Relaxed surfaces of TiTe2GeNi4Re4O28 (P312)

Miller indices refer to the conventional cell with roughly a = 5.0 Å, c = 23.0 Å. A slab's termination, or an adsorbate's site, needn't be the most stable one. Unless it was free, the lattice is the bulk crystal's, which may come from another functional.

A (0001) slab (1 Ge, 4 Ni, 28 O, 4 Re, 2 Te and 1 Ti atoms), relaxed in r2SCAN+rVV10+U with the first 28 atoms held:
40
Lattice="5.0495 0 0 -2.5248 4.373 0 0 0 37.6663" pbc="T T F"
O 0.891 1.581 12.027
O -1.601 2.811 12.027
O 0.71 4.354 12.027
Te 2.525 1.458 13.059
Ge 0 2.915 13.059
O -0.891 1.581 14.09
O 1.601 2.811 14.09
O -0.71 4.354 14.09
Ni 0 0 15.209
O 0.673 1.429 16.469
O -1.624 3.075 16.469
O 0.951 4.242 16.469
Re 0 2.915 17.066
O 2.525 1.458 18.842
O 0 2.915 18.768
Re 2.525 1.458 20.544
O 1.574 0.134 21.145
O 4.146 1.296 21.145
O 1.854 2.943 21.145
Ni 0 0 22.401
O 0.874 1.563 23.53
O -1.609 2.834 23.53
O 0.734 4.349 23.53
Ti 2.525 1.458 24.579
Te 0 2.915 24.579
O -0.874 1.563 25.628
O 1.609 2.834 25.628
O -0.734 4.349 25.628
O 0 2.915 7.374
Re 0 2.915 9.065
O -0.694 1.428 9.647
O 1.635 3.058 9.647
O -0.942 4.26 9.647
Ni 0 0 10.904
Ni 0 0 26.761
O 3.466 0.116 28.014
O 0.892 1.313 28.014
O 3.216 2.944 28.014
Re 2.525 1.458 28.601
O 2.525 1.458 30.293

A (0001) slab (2 Ge, 8 Ni, 56 O, 8 Re, 4 Te and 2 Ti atoms), relaxed in r2SCAN+rVV10+U with the first 42 atoms held:
80
Lattice="5.0495 0 0 -2.5248 4.373 0 0 0 60.7065" pbc="T T F"
O 2.525 1.458 18.842
O 0 2.915 18.768
Re 2.525 1.458 20.544
O 1.574 0.134 21.145
O 4.146 1.296 21.145
O 1.854 2.943 21.145
Ni 0 0 22.401
O 0.874 1.563 23.53
O -1.609 2.834 23.53
O 0.734 4.349 23.53
Ti 2.525 1.458 24.579
Te 0 2.915 24.579
O -0.874 1.563 25.628
O 1.609 2.834 25.628
O -0.734 4.349 25.628
Ni 0 0 26.757
O 3.475 0.134 28.013
O 0.903 1.296 28.013
O 3.196 2.943 28.013
Re 2.525 1.458 28.614
O 2.525 1.458 30.316
O 0 2.915 30.39
Re 0 2.915 32.092
O -0.673 1.429 32.689
O 1.624 3.075 32.689
O -0.951 4.242 32.689
Ni 0 0 33.949
O 0.891 1.581 35.068
O -1.601 2.811 35.068
O 0.71 4.354 35.068
Te 2.525 1.458 36.099
Ge 0 2.915 36.099
O -0.891 1.581 37.131
O 1.601 2.811 37.131
O -0.71 4.354 37.131
Ni 0 0 38.249
O 0.673 1.429 39.509
O -1.624 3.075 39.509
O 0.951 4.242 39.509
Re 0 2.915 40.107
O 0 2.915 41.808
O 2.525 1.458 41.882
O 0 2.915 7.374
Re 0 2.915 9.065
O -0.694 1.428 9.647
O 1.635 3.058 9.647
O -0.942 4.26 9.647
Ni 0 0 10.904
O 0.891 1.581 12.027
O -1.601 2.811 12.027
O 0.71 4.354 12.027
Te 2.525 1.458 13.059
Ge 0 2.915 13.059
O -0.891 1.581 14.09
O 1.601 2.811 14.09
O -0.71 4.354 14.09
Ni 0 0 15.209
O 0.673 1.429 16.469
O -1.624 3.075 16.469
O 0.951 4.242 16.469
Re 0 2.915 17.066
Re 2.525 1.458 43.584
O 1.574 0.134 44.186
O 4.146 1.296 44.186
O 1.854 2.943 44.186
Ni 0 0 45.441
O 0.874 1.563 46.57
O -1.609 2.834 46.57
O 0.734 4.349 46.57
Ti 2.525 1.458 47.619
Te 0 2.915 47.619
O -0.874 1.563 48.668
O 1.609 2.834 48.668
O -0.734 4.349 48.668
Ni 0 0 49.801
O 3.466 0.116 51.055
O 0.892 1.313 51.055
O 3.216 2.944 51.055
Re 2.525 1.458 51.642
O 2.525 1.458 53.333
